Relaxed structures: SrAgIn2Sn

Films of SrAgIn2Sn with (100) faces were cut to different thicknesses. Each has the bulk's composition, and bare surfaces. The in-plane lattice was held at the bulk's, and all atoms relaxed.

The (100) surface of SrAgIn2Sn (I4mm), 4.6 Å film, relaxed in PBEsol (our DFT code):
10
Lattice="12.373 0 0 0 4.6053 0 0 0 15.3031" pbc="T T F"
In 3.003 0 6.342
Ag 1.371 2.303 6.422
In 9.116 0 6.457
Sn 10.913 2.303 6.522
Sr 6.281 2.303 6.911
Sr 0.095 0 8.392
Sn 4.726 0 8.782
In 2.929 2.303 8.846
Ag 7.558 0 8.881
In 9.189 2.303 8.962

The (100) surface of SrAgIn2Sn (I4mm), 4.6 Å film, relaxed in r2SCAN (VASP):
10
Lattice="12.4865 0 0 0 4.6583 0 0 0 15.3031" pbc="T T F"
In 3.026 0 6.274
Ag 1.376 2.329 6.381
In 9.206 0 6.463
Sn 10.984 2.329 6.573
Sr 6.372 2.329 6.895
Sr 0.129 0 8.408
Sn 4.741 0 8.73
In 2.963 2.329 8.84
Ag 7.619 0 8.922
In 9.27 2.329 9.029

The (100) surface of SrAgIn2Sn (I4mm), 6.9 Å film, relaxed in PBEsol (our DFT code):
15
Lattice="12.373 0 0 0 4.6053 0 0 0 17.6062" pbc="T T F"
In 9.085 0 6.167
Sn 10.847 2.303 6.28
In 2.792 0 6.721
Sr 6.58 2.303 6.696
Ag 1.128 2.303 6.874
Sn 5.072 0 8.803
Ag 7.837 0 8.803
Sr 11.941 0 8.803
In 3.142 2.303 8.803
In 9.384 2.303 8.803
Ag 1.128 2.303 10.732
In 2.792 0 10.885
Sr 6.58 2.303 10.91
Sn 10.847 2.303 11.326
In 9.085 0 11.439

The (100) surface of SrAgIn2Sn (I4mm), 6.9 Å film, relaxed in r2SCAN (VASP):
15
Lattice="12.4865 0 0 0 4.6583 0 0 0 17.6062" pbc="T T F"
In 9.183 0 6.111
Sn 10.929 2.329 6.279
In 2.84 0 6.695
Sr 6.651 2.329 6.658
Ag 1.139 2.329 6.824
Sn 5.102 0 8.803
Ag 7.906 0 8.803
Sr 12.046 0 8.803
In 3.147 2.329 8.803
In 9.453 2.329 8.803
Ag 1.139 2.329 10.783
In 2.84 0 10.911
Sr 6.651 2.329 10.948
Sn 10.929 2.329 11.327
In 9.183 0 11.496

The (100) surface of SrAgIn2Sn (I4mm), 9.2 Å film, relaxed in PBEsol (our DFT code):
20
Lattice="12.373 0 0 0 4.6053 0 0 0 19.9093" pbc="T T F"
In 2.865 0 6.305
Sn 10.879 2.303 6.322
In 9.099 0 6.377
Ag 1.221 2.303 6.585
Sr 6.455 2.303 6.729
Sn 4.882 0 8.678
In 2.98 2.303 8.703
Sr 12.27 0 8.764
In 9.281 2.303 8.819
Ag 7.623 0 8.865
Ag 1.436 2.303 11.044
In 3.095 0 11.09
Sr 6.083 2.303 11.145
In 9.166 0 11.206
Sn 11.068 2.303 11.232
Sr 0.269 0 13.181
Ag 7.407 0 13.324
In 2.913 2.303 13.533
Sn 4.692 0 13.588
In 9.052 2.303 13.604

The (100) surface of SrAgIn2Sn (I4mm), 9.2 Å film, relaxed in r2SCAN (VASP):
20
Lattice="12.4865 0 0 0 4.6583 0 0 0 19.9093" pbc="T T F"
In 2.923 0 6.266
In 9.178 0 6.319
Sn 10.956 2.329 6.323
Ag 1.225 2.329 6.559
Sr 6.521 2.329 6.677
Sn 4.925 0 8.669
Sr 12.382 0 8.74
In 3.018 2.329 8.674
In 9.351 2.329 8.823
Ag 7.696 0 8.866
Ag 1.452 2.329 11.043
In 3.108 0 11.086
In 9.261 0 11.235
Sr 6.139 2.329 11.17
Sn 11.168 2.329 11.241
Sr 0.277 0 13.232
Ag 7.468 0 13.351
Sn 4.713 0 13.586
In 2.935 2.329 13.591
In 9.166 2.329 13.643
